Relaxed structures: P-6m2 MoP(10-11) on R-3m B(10-11)

6 cells of MoP(10-11) on 4 of B(10-11), with [10-1-2] along [10-1-2]; the film is strained by +4.0% and +1.1% in the plane and −1.1% along its normal. The learned potential PET-MAD placed the film on the substrate, for up to three pairs of terminations. DFT then relaxed up to 6 Å on each side of the interface, with the rest of the substrate held and the rest of the film rigid, and the same atoms of each slab alone.

The strained slab of P-6m2 MoP(10-11) alone (36 Mo and 36 P atoms), relaxed in r2SCAN+rVV10:
72
Lattice="0 8.805 0 -9.792 0 0 0 0 24" pbc="T T F"
Mo -7.787 1.331 6.704
Mo -4.523 1.331 6.704
Mo -1.259 1.331 6.704
P -7.787 3.862 6.714
P -4.523 3.862 6.714
P -1.259 3.862 6.714
Mo -9.419 5.733 6.704
Mo -6.155 5.733 6.704
Mo -2.891 5.733 6.704
P -9.419 8.265 6.714
P -6.155 8.264 6.714
P -2.891 8.264 6.714
Mo -9.419 3.208 8.6
Mo -6.155 3.207 8.6
Mo -2.891 3.207 8.6
Mo -7.787 7.61 8.6
Mo -4.523 7.61 8.6
Mo -1.259 7.61 8.6
P -7.787 1.336 8.982
P -4.523 1.336 8.982
P -1.259 1.336 8.982
P -9.419 5.739 8.982
P -6.155 5.739 8.982
P -2.891 5.739 8.982
Mo -9.419 0.731 10.697
Mo -6.155 0.731 10.697
Mo -2.891 0.731 10.697
Mo -7.787 5.134 10.697
Mo -4.523 5.134 10.697
Mo -1.259 5.134 10.697
P -9.418 3.258 11.011
P -6.154 3.258 11.011
P -2.89 3.258 11.011
P -7.786 7.66 11.011
P -4.522 7.66 11.011
P -1.258 7.66 11.011
Mo -7.786 2.648 12.753
Mo -4.522 2.648 12.753
Mo -1.258 2.648 12.753
Mo -9.418 7.051 12.753
Mo -6.154 7.051 12.753
Mo -2.89 7.051 12.753
P -9.42 0.769 13.109
P -6.156 0.769 13.109
P -2.892 0.769 13.109
P -7.788 5.172 13.109
P -4.524 5.172 13.109
P -1.26 5.172 13.109
Mo -7.788 0.147 14.818
Mo -4.524 0.147 14.818
Mo -1.26 0.147 14.818
Mo -9.42 4.55 14.818
Mo -6.156 4.55 14.818
Mo -2.892 4.55 14.818
P -7.788 2.634 15.173
P -4.524 2.634 15.173
P -1.26 2.634 15.173
P -9.42 7.036 15.173
P -6.156 7.036 15.173
P -2.892 7.036 15.173
Mo -9.42 1.976 16.782
Mo -6.156 1.976 16.782
Mo -2.892 1.976 16.782
Mo -7.788 6.379 16.782
Mo -4.524 6.379 16.782
Mo -1.26 6.379 16.782
P -7.788 0.142 17.272
P -4.524 0.142 17.272
P -1.26 0.142 17.272
P -9.42 4.544 17.272
P -6.156 4.544 17.272
P -2.892 4.544 17.272
